Relaxed structures: Fm-3m Ag(100) on P21/m Bi2In4S9(100)

8 cells of Ag(100) on 1 of Bi2In4S9(100), with [001] along [010]; the film is strained by −0.5% and −3.9% in the plane and +3.1% along its normal. The learned potential PET-MAD placed the film on the substrate, for up to three pairs of terminations. DFT then relaxed up to 6 Å on each side of the interface, with the rest of the substrate held and the rest of the film rigid, and the same atoms of each slab alone.

The interface (Ag48Bi8In16S36), relaxed in r2SCAN+rVV10:
108
Lattice="3.9248 0 0 0 16.2439 0 0 0 50.4" pbc="T T F"
S 2.929 5.551 6.757
S 0.951 9.262 7.096
In 2.913 7.963 7.732
In 0.965 4.949 8.169
S 0.971 2.602 8.874
S 0.975 6.978 9.607
In 2.934 2.28 10.507
S 2.94 15.948 10.485
S 2.946 4.433 11.842
In 0.986 6.021 11.923
Bi 0.983 10.197 12.041
Bi 0.981 15.536 12.295
S 2.945 7.961 12.426
S 2.943 11.99 12.376
S 0.981 1.847 12.511
S 2.944 16.067 14.477
S 0.981 5.819 14.553
S 0.981 9.945 14.609
Bi 2.944 2.405 14.661
Bi 2.944 7.592 14.999
In 2.944 11.81 15.05
S 0.981 13.413 15.157
In 0.981 15.569 16.443
S 0.981 1.923 16.471
S 2.944 4.731 17.649
S 0.981 7.913 17.62
S 2.944 11.232 17.566
S 2.944 15.403 18.085
In 0.981 3.848 18.877
In 0.981 10.101 18.958
In 2.944 6.976 19.12
In 2.944 13.229 19.201
S 0.981 1.673 19.993
S 0.981 12.346 20.429
S 0.981 5.844 20.512
S 2.944 9.163 20.458
In 2.944 1.508 21.635
S 2.944 15.154 21.607
S 2.944 3.663 22.921
In 0.981 5.267 23.028
Bi 0.981 9.485 23.079
Bi 0.981 14.671 23.417
S 2.944 7.131 23.469
S 2.944 11.258 23.525
S 0.981 1.01 23.601
S 0.981 9.053 25.648
S 2.944 15.122 25.626
S 0.98 5.043 25.712
Bi 2.953 1.496 25.762
Bi 2.938 6.83 26.064
In 2.896 10.914 26.106
S 0.937 12.416 26.974
S 0.995 1.229 27.595
In 1.051 14.922 27.685
S 3.056 9.683 28.392
S 3.018 14.609 29.339
In 3.202 12.103 29.371
In 1.215 9.005 30.106
S 1.199 11.485 30.926
S 3.238 7.611 30.98
Ag 2.226 0.46 33.193
Ag 0.265 2.469 33.213
Ag 2.231 4.474 33.223
Ag 0.281 6.486 33.176
Ag 2.246 8.584 33.239
Ag 2.236 12.68 33.202
Ag 0.261 14.697 33.179
Ag 0.266 10.612 33.282
Ag 0.272 0.448 35.27
Ag 2.236 2.476 35.282
Ag 0.271 4.52 35.27
Ag 2.226 6.539 35.272
Ag 0.295 8.565 35.289
Ag 2.244 10.603 35.298
Ag 0.258 12.651 35.284
Ag 2.228 14.665 35.256
Ag 2.234 0.444 37.364
Ag 0.273 2.487 37.365
Ag 2.236 4.513 37.372
Ag 0.272 6.545 37.373
Ag 2.243 8.572 37.384
Ag 0.277 10.606 37.385
Ag 2.231 12.634 37.372
Ag 0.272 14.667 37.369
Ag 0.274 0.452 39.493
Ag 2.236 2.482 39.493
Ag 0.274 4.513 39.493
Ag 2.236 6.543 39.493
Ag 0.274 8.574 39.493
Ag 2.236 10.604 39.493
Ag 0.274 12.635 39.493
Ag 2.236 14.665 39.493
Ag 2.23 0.447 41.602
Ag 0.268 2.477 41.602
Ag 2.23 4.508 41.602
Ag 0.268 6.538 41.602
Ag 2.23 8.569 41.602
Ag 0.268 10.599 41.602
Ag 2.23 12.63 41.602
Ag 0.268 14.66 41.602
Ag 0.267 0.448 43.677
Ag 2.229 2.479 43.677
Ag 0.267 4.509 43.677
Ag 2.229 6.54 43.677
Ag 0.267 8.57 43.677
Ag 2.229 10.601 43.677
Ag 0.267 12.631 43.677
Ag 2.229 14.662 43.677

The strained slab of Fm-3m Ag(100) alone (Ag48), relaxed in r2SCAN+rVV10:
48
Lattice="3.9248 0 0 0 16.2439 0 0 0 24" pbc="T T F"
Ag 2.244 0.453 6.78
Ag 0.281 2.483 6.78
Ag 2.244 4.514 6.78
Ag 0.281 6.544 6.78
Ag 2.244 8.575 6.78
Ag 0.281 10.605 6.78
Ag 2.244 12.636 6.78
Ag 0.281 14.666 6.78
Ag 0.282 0.453 8.841
Ag 2.244 2.483 8.841
Ag 0.282 4.514 8.841
Ag 2.244 6.544 8.841
Ag 0.282 8.575 8.841
Ag 2.244 10.605 8.841
Ag 0.282 12.636 8.841
Ag 2.244 14.666 8.841
Ag 2.245 0.453 10.931
Ag 0.283 2.483 10.931
Ag 2.245 4.514 10.931
Ag 0.283 6.544 10.931
Ag 2.245 8.575 10.931
Ag 0.283 10.605 10.931
Ag 2.245 12.636 10.931
Ag 0.283 14.666 10.931
Ag 0.284 0.453 13.053
Ag 2.246 2.484 13.053
Ag 0.284 4.514 13.053
Ag 2.246 6.545 13.053
Ag 0.284 8.575 13.053
Ag 2.246 10.606 13.053
Ag 0.284 12.636 13.053
Ag 2.246 14.667 13.053
Ag 2.24 0.449 15.161
Ag 0.278 2.479 15.161
Ag 2.24 4.51 15.161
Ag 0.278 6.54 15.161
Ag 2.24 8.57 15.161
Ag 0.278 10.601 15.161
Ag 2.24 12.631 15.161
Ag 0.278 14.662 15.161
Ag 0.277 0.45 17.237
Ag 2.24 2.48 17.237
Ag 0.277 4.511 17.237
Ag 2.24 6.541 17.237
Ag 0.277 8.572 17.237
Ag 2.24 10.602 17.237
Ag 0.277 12.633 17.237
Ag 2.24 14.663 17.237
